Relaxed crystal structures

Au2RuO6 (P42/mnm), relaxed in r2SCAN:
{"group": "P4_2/mnm", "cell": {"a": 4.568, "c": 9.889}, "sites": [["Au", "4e", 0, 0, 0.3335], ["Ru", "2a", 0, 0, 0], ["O", "4f", 0.3001, 0.3001, 0], ["O", "8j", 0.3123, 0.3123, 0.3397]]}

Au2RuO6 (C2/m), relaxed in r2SCAN:
{"group": "C2/m", "cell": {"a": 9.92, "b": 6.784, "c": 5.724, "beta": 137.25}, "sites": [["Ru", "2a", 0, 0, 0], ["Au", "4e", 0.25, 0.25, 0], ["O", "4i", 0.2802, 0, 0.2265], ["O", "8j", 0.97, 0.1973, 0.7331]]}

Au2RuO6 (C2/m), relaxed in r2SCAN:
{"group": "C2/m", "cell": {"a": 8.761, "b": 6.519, "c": 4.427, "beta": 92.07}, "sites": [["Ru", "2a", 0, 0, 0], ["Au", "4f", 0.25, 0.25, 0.5], ["O", "4i", 0.1948, 0, 0.2575], ["O", "8j", 0.0814, 0.2086, 0.7685]]}

Au2RuO6 (I4/mmm), relaxed in r2SCAN:
{"group": "I4/mmm", "cell": {"a": 6.94, "c": 9.657}, "sites": [["Au", "8f", 0.25, 0.25, 0.25], ["Ru", "4c", 0, 0.5, 0], ["O", "16n", 0, 0.281, 0.1462], ["O", "8j", 0.2453, 0.5, 0]]}

Au2RuO6 (C2/m), relaxed in r2SCAN:
{"group": "C2/m", "cell": {"a": 17.976, "b": 6.046, "c": 6.002, "beta": 91.43}, "sites": [["Au", "2a", 0, 0, 0], ["Au", "2b", 0, 0.5, 0], ["Au", "4h", 0, 0.2494, 0.5], ["Ru", "4i", 0.3045, 0, 0.2877], ["O", "4i", 0.2323, 0, 0.1034], ["O", "4i", 0.273, 0, 0.5506], ["O", "8j", 0.0394, 0.25, 0.1898], ["O", "8j", 0.1415, 0.2746, 0.7523]]}

Au2RuO6 (P42/nnm), relaxed in r2SCAN:
{"group": "P4_2/nnm", "origin": 1, "cell": {"a": 6.957, "c": 9.519}, "sites": [["Au", "4c", 0, 0.5, 0], ["Au", "4f", 0.75, 0.75, 0.75], ["Ru", "4e", 0.25, 0.25, 0.25], ["O", "16n", 0.9953, 0.2849, 0.1418], ["O", "8m", 0.3646, 0.3646, 0.1154]]}

Au2RuO6 (P21/m), relaxed in r2SCAN:
{"group": "P2_1/m", "cell": {"a": 6.159, "b": 6.138, "c": 7.949, "beta": 101.6}, "sites": [["Au", "2a", 0, 0, 0], ["Au", "2e", 0.4999, 0.25, 0.0031], ["Ru", "2e", 0.7388, 0.25, 0.6071], ["O", "2e", 0.4588, 0.25, 0.5563], ["O", "2e", 0.883, 0.25, 0.449], ["O", "4f", 0.177, 0.5236, 0.2559], ["O", "4f", 0.2933, 0.0015, 0.9183]]}

Au2RuO6 (P21/m), relaxed in r2SCAN:
{"group": "P2_1/m", "cell": {"a": 6.097, "b": 6.093, "c": 32.426, "beta": 90.07}, "sites": [["Au", "2e", 0.0051, 0.25, 0.0523], ["Au", "2e", 0.0195, 0.25, 0.1575], ["Au", "2e", 0.9803, 0.25, 0.8429], ["Au", "2e", 0.9949, 0.25, 0.9477], ["Au", "4f", 0.4828, 0.5004, 0.8442], ["Au", "4f", 0.4948, 0, 0.9476], ["Ru", "2e", 0.2486, 0.25, 0.735], ["Ru", "2e", 0.2498, 0.25, 0.466], ["Ru", "2e", 0.2506, 0.25, 0.3302], ["Ru", "2e", 0.2509, 0.25, 0.6011], ["O", "2e", 0.0243, 0.25, 0.436], ["O", "2e", 0.0249, 0.25, 0.5713], ["O", "2e", 0.0249, 0.25, 0.7045], ["O", "2e", 0.0256, 0.25, 0.3], ["O", "2e", 0.4753, 0.25, 0.4361], ["O", "2e", 0.4764, 0.25, 0.3003], ["O", "2e", 0.4762, 0.25, 0.5712], ["O", "2e", 0.4788, 0.25, 0.7063], ["O", "4f", 0.1682, 0.5006, 0.8633], ["O", "4f", 0.1831, 0.5, 0.968], ["O", "4f", 0.1932, 0.5, 0.0726], ["O", "4f", 0.2078, 0.5004, 0.1774], ["O", "4f", 0.2442, 0.0263, 0.766], ["O", "4f", 0.2501, 0.0242, 0.3601], ["O", "4f", 0.2499, 0.0243, 0.4959], ["O", "4f", 0.2513, 0.0243, 0.6311]]}

Au2RuO6 (P-1), relaxed in r2SCAN:
{"group": "P-1", "cell": {"a": 6.083, "b": 6.124, "c": 8.181, "alpha": 104.52, "beta": 92.15, "gamma": 89.38}, "sites": [["Au", "1d", 0.5, 0, 0], ["Au", "1e", 0.5, 0.5, 0], ["Au", "2i", -0.0003, 0.2505, -0.0015], ["O", "2i", 0.1918, 0.026, 0.0805], ["O", "2i", 0.1914, 0.5246, 0.0816], ["O", "2i", 0.4446, 0.3153, 0.365], ["Ru", "2i", 0.2364, 0.2078, 0.4508], ["O", "2i", 0.251, 0.3088, 0.6632], ["O", "2i", -0.0086, 0.282, 0.3766], ["O", "2i", 0.2596, 0.9239, 0.4068]]}

Au2RuO6 (P-4n2), relaxed in r2SCAN:
{"group": "P-4n2", "cell": {"a": 6.954, "c": 9.529}, "sites": [["Au", "4f", 0.2502, 0.2498, 0.25], ["Au", "4h", 0, 0.5, -0.0005], ["Ru", "4g", 0.2531, 0.7531, 0.25], ["O", "8i", 0.0019, 0.7157, 0.6424], ["O", "8i", 0.0068, 0.2854, 0.3593], ["O", "8i", 0.1096, 0.8417, 0.1201]]}

Au2RuO6 (Ccce), relaxed in r2SCAN:
{"group": "Ccce", "origin": 2, "cell": {"a": 4.37, "b": 15.065, "c": 7.602}, "sites": [["Au", "8f", 0, 0.5864, 0.25], ["Ru", "4a", 0, 0.25, 0.25], ["O", "8h", 0.25, 0, 0.1253], ["O", "16i", 0.2421, 0.18, 0.1236]]}

Au2RuO6 (P-4n2), relaxed in r2SCAN+U:
{"group": "P-4n2", "cell": {"a": 6.955, "c": 9.527}, "sites": [["Au", "4f", 0.25, 0.25, 0.25], ["Au", "4h", 0, 0.5, -0.0004], ["Ru", "4g", 0.2533, 0.7533, 0.25], ["O", "8i", 0.0029, 0.7151, 0.6421], ["O", "8i", 0.0072, 0.286, 0.3593], ["O", "8i", 0.1104, 0.8424, 0.12]]}

Au2RuO6 (P-1), relaxed in r2SCAN+U:
{"group": "P-1", "cell": {"a": 6.085, "b": 6.119, "c": 8.163, "alpha": 104.5, "beta": 92.08, "gamma": 89.36}, "sites": [["Au", "1d", 0.5, 0, 0], ["Au", "1e", 0.5, 0.5, 0], ["Au", "2i", -0.0003, 0.2505, -0.0014], ["O", "2i", 0.1918, 0.0258, 0.0804], ["O", "2i", 0.1914, 0.5245, 0.0817], ["O", "2i", 0.4448, 0.3153, 0.3652], ["Ru", "2i", 0.2364, 0.2076, 0.4513], ["O", "2i", 0.2506, 0.3087, 0.6644], ["O", "2i", -0.0088, 0.2818, 0.3769], ["O", "2i", 0.2599, 0.9232, 0.4069]]}

Au2RuO6 (P-1), relaxed in r2SCAN:
{"group": "P-1", "cell": {"a": 5.306, "b": 6.089, "c": 9.56, "alpha": 76.05, "beta": 87.57, "gamma": 67.79}, "sites": [["Au", "1a", 0, 0, 0], ["Au", "1b", 0, 0, 0.5], ["Au", "2i", 0.0614, 0.566, 0.3405], ["Ru", "2i", 0.4413, 0.8669, 0.778], ["O", "2i", 0.0344, 0.1001, 0.7883], ["O", "2i", 0.1389, 0.2632, 0.5024], ["O", "2i", 0.2401, 0.4063, 0.1879], ["O", "2i", 0.3123, 0.7658, 0.6407], ["O", "2i", 0.3689, 0.7704, 0.9672], ["O", "2i", 0.4493, 0.9038, 0.2661]]}

Au2OsO6 (P-1), no spin, relaxed in r2SCAN:
{"group": "P-1", "cell": {"a": 5.357, "b": 6.048, "c": 9.625, "alpha": 76.97, "beta": 87.91, "gamma": 68.77}, "sites": [["Au", "1a", 0, 0, 0], ["Au", "1b", 0, 0, 0.5], ["Au", "2i", 0.0601, 0.5638, 0.3411], ["Os", "2i", 0.4413, 0.87, 0.7791], ["O", "2i", 0.0576, 0.1065, 0.7938], ["O", "2i", 0.1442, 0.2643, 0.502], ["O", "2i", 0.2489, 0.4018, 0.1893], ["O", "2i", 0.3121, 0.7712, 0.6411], ["O", "2i", 0.3681, 0.7749, 0.967], ["O", "2i", 0.4321, 0.9068, 0.2633]]}

Au2OsO6 (P-1), no spin, relaxed in r2SCAN:
{"group": "P-1", "cell": {"a": 6.054, "b": 6.151, "c": 8.409, "alpha": 105.07, "beta": 92.71, "gamma": 89.33}, "sites": [["Au", "1d", 0.5, 0, 0], ["Au", "1e", 0.5, 0.5, 0], ["Au", "2i", -0.0003, 0.2504, -0.0018], ["O", "2i", 0.1918, 0.0285, 0.0824], ["O", "2i", 0.1913, 0.5258, 0.0818], ["O", "2i", 0.4384, 0.3225, 0.362], ["Os", "2i", 0.2331, 0.2044, 0.4422], ["O", "2i", 0.2486, 0.3029, 0.6507], ["O", "2i", -0.0196, 0.2735, 0.3721], ["O", "2i", 0.2645, 0.9196, 0.397]]}

Au2RuO6 (P-1), relaxed in r2SCAN+rVV10:
{"group": "P-1", "cell": {"a": 5.208, "b": 6.019, "c": 9.446, "alpha": 76.79, "beta": 88.7, "gamma": 68.5}, "sites": [["Au", "1a", 0, 0, 0], ["Au", "1b", 0, 0, 0.5], ["Au", "2i", 0.0554, 0.5664, 0.3391], ["Ru", "2i", 0.4503, 0.8659, 0.7812], ["O", "2i", 0.0412, 0.0987, 0.7885], ["O", "2i", 0.1452, 0.2634, 0.5022], ["O", "2i", 0.2272, 0.4075, 0.1834], ["O", "2i", 0.3178, 0.7612, 0.6414], ["O", "2i", 0.3774, 0.7717, 0.9719], ["O", "2i", 0.4402, 0.9014, 0.2653]]}

Au2RuO6 (P21/c), relaxed in r2SCAN+rVV10:
{"group": "P2_1/c", "cell": {"a": 5.616, "b": 14.783, "c": 5.33, "beta": 104.98}, "sites": [["Au", "2a", 0, 0, 0], ["Au", "2d", 0.5, 0, 0.5], ["Au", "4e", 0.0973, 0.178, 0.4132], ["Ru", "4e", 0.4022, 0.6696, 0.6054], ["O", "4e", 0.0511, 0.7144, 0.4566], ["O", "4e", 0.2389, 0.0735, 0.2641], ["O", "4e", 0.2835, 0.5631, 0.4222], ["O", "4e", 0.2643, 0.1374, 0.7681], ["O", "4e", 0.3198, 0.6143, 0.8898], ["O", "4e", 0.4646, 0.7242, 0.314]]}
